Relaxed surfaces of In5Zn2Sn2Sc3O18 (P3)

Miller indices refer to the conventional cell with roughly a = 5.4 Å, c = 14.4 Å. A slab's termination, or an adsorbate's site, needn't be the most stable one. Unless it was free, the lattice is the bulk crystal's, which may come from another functional.

A (01-12) slab (15 In, 54 O, 9 Sc, 6 Sn and 6 Zn atoms), relaxed in r2SCAN with the first 30 atoms held:
90
Lattice="5.3821 0 0 0 17.107 0 0 0 25.1747" pbc="T T F"
O 3.558 0.563 11.413
O 4.566 3.505 11.397
O 3.51 6.359 11.358
O 4.521 9.142 11.361
O 3.601 11.949 11.44
O 4.51 14.807 11.445
In 2.691 2.592 11.736
Sc 0 5.523 11.684
Sn 2.691 8.292 11.737
Sn 0 11.011 11.824
Sc 2.691 13.897 11.801
Sc 0 16.784 11.777
O 1.065 1.279 12.515
O 1.569 4.216 12.49
O 1.094 7.093 12.488
O 1.648 9.885 12.504
O 1.054 12.635 12.495
O 1.611 15.504 12.517
In 0 2.883 13.4
In 2.691 5.734 13.4
Zn 2.691 11.368 13.444
In 0 14.215 13.447
In 2.691 17.083 13.436
Zn 0 8.454 13.485
O 4.629 4.986 13.675
O 3.469 7.866 13.678
O 3.45 2.097 13.774
O 4.595 10.698 13.754
O 3.418 13.493 13.817
O 4.644 16.327 13.784
O 1.808 6.686 7.434
O 1.798 1.058 7.461
O 0.877 3.956 7.479
O 0.939 9.482 7.548
O 0.898 15.171 7.52
O 1.79 12.326 7.584
Sc 2.522 2.858 7.833
In 0.09 17.074 7.832
Sc 2.535 14.177 7.913
Sn 0.127 5.768 7.997
Sc 0.171 11.312 7.952
Sn 2.546 8.466 8.052
O 4.258 1.644 8.443
O 3.83 4.556 8.507
O 4.306 7.355 8.477
O 3.753 10.051 8.505
O 4.309 12.941 8.514
O 3.764 15.846 8.476
In 2.717 0.298 9.457
In 5.327 3.138 9.466
Zn 5.311 8.874 9.504
In 2.753 11.69 9.504
In 5.341 14.531 9.494
Zn 2.764 5.806 9.618
O 1.939 2.492 9.759
O 0.841 5.338 9.839
O 1.825 8.169 9.906
O 0.743 10.994 9.904
O 1.967 13.838 9.864
O 0.764 16.698 9.869
O 0.791 8.867 15.229
O 1.837 11.643 15.186
O 1.784 0.302 15.301
O 0.872 3.138 15.291
O 1.859 6.053 15.274
O 0.981 14.524 15.255
Sc 2.688 2.215 15.747
In 5.346 5.159 15.699
Sc 2.656 8.094 15.652
Sn 5.37 10.856 15.663
Sn 2.757 13.559 15.749
Sc 5.357 16.411 15.785
O 4.49 12.543 16.359
O 3.694 15.257 16.422
O 3.722 9.687 16.457
O 4.294 0.978 16.577
O 3.728 3.867 16.559
O 4.25 6.783 16.55
Zn 2.488 11.085 17.232
Zn 0.314 13.909 17.237
In 0.094 2.59 17.3
In 2.562 5.505 17.291
In 0.062 8.351 17.286
In 2.529 16.779 17.298
O 0.729 10.302 17.53
O 2.016 12.971 17.535
O 1.907 7.483 17.585
O 0.739 15.812 17.615
O 1.904 1.668 17.657
O 0.762 4.571 17.684

A (01-11) slab (15 In, 54 O, 9 Sc, 6 Sn and 6 Zn atoms), relaxed in r2SCAN with the first 32 atoms held:
90
Lattice="5.3821 0 0 -2.691 15.0822 0 0 0 27.9463" pbc="T T F"
O -1.043 6.904 11.631
O 1.818 11.933 11.883
Sc 0 10.961 11.991
O 0.778 4.65 12.241
Zn 2.691 5.268 12.207
O -1.637 9.562 12.334
O 0.867 14.705 12.594
Sc 2.691 13.756 12.716
Zn 0 8.093 12.923
O 1.904 7.365 13.049
O -1.08 12.328 13.099
O 4.566 2.47 13.34
In 2.691 1.499 13.432
In 2.691 10.842 13.663
O 1.065 0.029 13.843
O 0.727 10.049 13.833
O 3.51 5.235 14.043
Sc 0 4.343 14.141
In 0 13.615 14.396
O 1.953 12.795 14.536
O 1.569 2.873 14.58
O -0.861 7.923 14.767
Sn 2.691 7.005 14.91
In 0 1.349 15.114
O 3.45 0.494 15.272
O 1.094 5.652 15.325
O -1.781 10.613 15.57
Sn 0 9.608 15.698
O 4.629 3.31 15.925
In 2.691 4.103 15.853
O 1.648 8.345 16.063
O -0.873 13.373 16.316
O -0.689 10.313 7.527
O 3.315 3.404 7.733
O 1.645 8.064 7.797
Sc 2.871 9.649 7.813
Zn -0.508 4.193 8.115
O -1.792 13.19 8.2
Sc -0.136 12.157 8.41
Zn 2.818 6.753 8.649
O -0.775 6.09 8.696
O 1.661 10.894 8.694
O 1.754 1.003 8.895
In -2.652 15.019 8.941
In 0.247 9.089 9.067
O 1.051 13.666 9.315
Sc 2.601 2.782 9.385
O 0.795 3.892 9.53
O 3.592 8.681 9.493
O 4.254 1.384 10.012
In 2.685 12.238 9.982
O -0.737 11.396 10.168
O 1.823 6.532 10.373
Sn -0.011 5.56 10.521
In -0.023 15.045 10.61
O 3.786 4.185 10.889
O -1.947 14.134 10.881
O 0.943 9.168 11.09
In -0.046 2.625 11.332
Sn 2.72 8.179 11.289
O 1.898 1.866 11.522
Sc 2.731 12.449 16.41
Zn 0.004 6.688 16.59
O 3.479 6.077 16.736
O 1.052 10.973 16.879
O 0.886 1.08 17.023
Sc 2.69 0.049 17.159
Zn 2.671 9.587 17.176
O -0.877 8.699 17.409
O 1.659 13.779 17.617
O 1.817 3.981 17.79
In -0.041 2.879 17.853
O -1.813 11.392 18.177
O 3.733 1.424 18.419
In 0.116 12.351 18.361
O 0.884 6.683 18.494
Sc 2.745 5.815 18.641
In 0.102 0.035 18.83
O -0.77 14.187 18.937
O 4.186 4.197 19.081
Sn -0.134 8.463 19.229
O 1.751 9.149 19.163
In 2.547 2.821 19.505
O 0.73 1.908 19.707
Sn 2.727 10.751 19.863
O 4.098 6.925 19.965
In 0.113 5.392 20.101
O 1.327 12.036 20.123
O 1.967 4.744 20.429
O -1.012 9.829 20.439

A (11-20) slab (20 In, 72 O, 12 Sc, 8 Sn and 8 Zn atoms), relaxed in r2SCAN with the first 45 atoms held:
120
Lattice="9.322 0 0 0 14.3439 0 0 0 25.1886" pbc="T T F"
O 1.73 1.013 10.51
O 4.781 10.463 10.525
In 0 0.062 11.263
In 6.215 1.79 11.263
Sc 3.107 2.547 11.263
Zn 0 4.025 11.263
Sn 6.215 4.841 11.263
Zn 3.107 6.49 11.263
Sn 0 7.073 11.263
In 6.215 8.875 11.263
Sc 3.107 9.506 11.263
In 0 11.286 11.263
Sc 6.215 11.94 11.263
In 3.107 13.743 11.263
O 4.819 3.426 12.041
O 1.637 8.069 11.99
O 7.882 12.881 12.022
O 7.586 3.426 12.082
O 1.377 12.881 12.13
O 4.472 8.069 12.173
O 7.874 8.069 12.317
O 4.724 12.881 12.328
O 1.577 3.426 12.357
O 3.144 1.013 12.832
O 0.043 5.759 12.911
O 6.292 10.463 12.874
O 9.109 1.013 13.138
O 6.067 5.759 13.093
O 2.91 10.463 13.081
O 6.391 1.013 13.201
O 3.213 5.759 13.167
O 0.12 10.463 13.216
In 4.661 0.062 13.954
In 1.554 1.79 13.954
Sc 7.768 2.547 13.954
Zn 4.661 4.025 13.954
Sn 1.554 4.841 13.954
Zn 7.768 6.49 13.954
Sn 4.661 7.073 13.954
In 1.554 8.875 13.954
Sc 7.768 9.506 13.954
In 4.661 11.286 13.954
Sc 1.554 11.94 13.954
In 7.768 13.743 13.954
O 6.298 8.069 14.681
O 3.113 1.001 7.393
O 0.31 5.901 7.641
O 6.427 10.757 7.599
O 6.407 0.948 7.836
O 9.059 0.954 7.783
O 2.912 10.443 7.798
O 3.4 5.622 7.926
O 6.147 5.757 7.903
O 0.192 10.356 7.875
In 4.584 0.216 8.519
In 1.568 1.617 8.496
Zn 7.948 6.132 8.492
Sc 7.71 9.708 8.541
In 4.704 11.199 8.545
Sc 7.763 2.317 8.561
In 1.539 8.892 8.566
Sc 1.575 11.765 8.575
In 7.726 13.764 8.554
Zn 4.678 4.174 8.657
Sn 1.617 4.925 8.694
Sn 4.778 6.972 8.689
O 0.209 3.385 9.168
O 6.232 8.246 9.226
O 3.236 12.886 9.221
O 2.915 3.393 9.314
O 5.976 12.942 9.401
O 3.213 8.023 9.528
O 9.131 8.052 9.473
O 6.228 3.415 9.626
O 0.034 12.859 9.55
O 7.819 1.038 10.191
O 1.653 10.497 10.234
O 4.71 5.793 10.359
O 7.57 10.493 10.424
O 4.437 1.025 10.484
O 1.425 5.705 10.539
O 7.912 5.701 10.501
O 0.154 3.397 14.705
O 2.921 3.44 14.723
O 3.225 12.877 14.673
O 9.123 8.068 14.767
O 6.043 12.898 14.787
O 6.223 3.397 14.926
O 3.255 8.146 14.936
O 0.066 12.885 14.944
O 1.616 10.442 15.621
O 7.809 0.993 15.651
O 1.44 5.839 15.739
O 4.709 5.78 15.652
O 4.406 1.016 15.904
O 7.87 5.783 15.882
O 7.566 10.367 15.913
O 1.737 0.995 16.003
O 4.802 10.539 16.003
Sn 6.256 4.726 16.493
Sc 3.026 2.727 16.643
Zn 3.14 6.652 16.612
Sn 0.062 7.178 16.559
Sc 3.198 9.374 16.623
In 0.001 11.357 16.615
In 6.161 1.829 16.657
Zn 0.001 3.647 16.727
In 6.335 8.695 16.697
Sc 6.149 12.108 16.667
In 3.154 13.622 16.672
In 0.02 14.27 16.676
O 4.856 3.458 17.309
O 1.757 7.966 17.296
O 7.938 12.79 17.348
O 7.533 3.38 17.351
O 4.508 8.106 17.425
O 1.391 12.852 17.45
O 1.603 3.469 17.582
O 4.84 13.097 17.633
O 8.001 7.988 17.681
